Relaxed structures: Fm-3m KI(100) on P42/mmc PtS(101)

2 cells of KI(100) on 2 of PtS(101), with [010] along [010]; the film is strained by +0.4% and −0.9% in the plane and +0.3% along its normal. The learned potential PET-MAD placed the film on the substrate, for up to three pairs of terminations. DFT then relaxed up to 6 Å on each side of the interface, with the rest of the substrate held and the rest of the film rigid, and the same atoms of each slab alone.

The interface (12 I, 12 K, 32 Pt and 32 S atoms), relaxed in r2SCAN+rVV10:
88
Lattice="6.9529 0 0 0 7.0396 0 0 0 56" pbc="T T F"
S 0 3.448 6.649
S 3.476 3.448 6.649
Pt 1.737 2.14 7.44
Pt 5.214 2.14 7.44
Pt 0.003 5.553 7.457
Pt 3.479 5.553 7.457
S 0.001 0.762 8.105
S 3.477 0.762 8.105
S 0.002 5.122 9.66
S 3.478 5.122 9.66
Pt 0 0.27 10.378
Pt 3.477 0.27 10.378
Pt 1.74 3.781 10.374
Pt 5.217 3.781 10.374
S 0.002 2.452 11.136
S 3.478 2.452 11.136
S 0 6.826 12.641
S 3.476 6.826 12.641
Pt 0 1.975 13.397
Pt 3.476 1.975 13.397
Pt 1.738 5.495 13.397
Pt 5.215 5.495 13.397
S 0 4.164 14.153
S 3.476 4.164 14.153
S 0 1.503 15.664
S 3.476 1.503 15.664
Pt 1.738 0.172 16.42
Pt 5.215 0.172 16.42
Pt 0 3.692 16.42
Pt 3.476 3.692 16.42
S 0 5.881 17.176
S 3.476 5.881 17.176
S 0 3.22 18.687
S 3.476 3.22 18.687
Pt 1.738 1.889 19.443
Pt 5.215 1.889 19.443
Pt 0 5.409 19.443
Pt 3.476 5.409 19.443
S 0 0.558 20.198
S 3.476 0.558 20.198
S 0 4.937 21.71
S 3.476 4.937 21.71
Pt 0 0.086 22.466
Pt 3.476 0.086 22.466
Pt 1.738 3.606 22.466
Pt 5.215 3.606 22.466
S 0 2.275 23.221
S 3.476 2.275 23.221
S 0.01 6.656 24.742
S 3.468 6.656 24.742
Pt 3.48 1.809 25.49
Pt 6.95 1.809 25.49
Pt 1.739 5.324 25.558
Pt 5.215 5.348 25.552
S 3.508 3.98 26.276
S 6.922 3.98 26.276
S 0.029 1.285 27.728
S 3.449 1.286 27.728
Pt 1.74 6.926 28.343
Pt 5.216 6.943 28.323
Pt 0.207 3.498 28.482
Pt 3.271 3.498 28.483
S 3.486 5.661 29.198
S 6.946 5.661 29.197
I 1.74 2.941 30.762
K 5.216 3.981 31.445
K 1.741 6.705 31.751
I 5.217 0.52 32.137
I 5.22 3.747 35.228
I 1.742 0.024 35.307
K 1.744 3.534 35.323
K 5.219 0.204 35.412
K 1.741 0.107 38.823
I 5.217 0.107 38.823
I 1.741 3.627 38.823
K 5.217 3.627 38.823
I 1.741 0.107 42.341
K 5.217 0.107 42.341
K 1.741 3.627 42.341
I 5.217 3.627 42.341
I 5.223 0.114 45.83
I 1.747 3.634 45.83
K 1.748 0.114 45.856
K 5.225 3.633 45.856
K 5.22 0.113 49.305
K 1.744 3.633 49.305
I 1.742 0.116 49.368
I 5.219 3.635 49.368

The strained slab of Fm-3m KI(100) alone (12 I and 12 K atoms), relaxed in r2SCAN+rVV10:
24
Lattice="6.9529 0 0 0 7.0396 0 0 0 30.72" pbc="T T F"
K 1.742 0.108 6.639
I 5.218 0.111 6.575
I 1.741 3.631 6.575
K 5.218 3.628 6.639
I 1.74 0.107 10.112
K 5.218 0.104 10.086
K 1.741 3.624 10.086
I 5.217 3.626 10.112
K 1.739 0.102 13.601
I 5.216 0.102 13.601
I 1.739 3.622 13.601
K 5.216 3.622 13.601
I 1.739 0.102 17.118
K 5.216 0.102 17.118
K 1.739 3.622 17.118
I 5.216 3.622 17.118
K 1.747 0.108 20.634
I 5.222 0.109 20.608
I 1.746 3.629 20.608
K 5.223 3.628 20.634
I 1.741 0.11 24.145
K 5.219 0.108 24.082
K 1.742 3.627 24.082
I 5.218 3.63 24.145
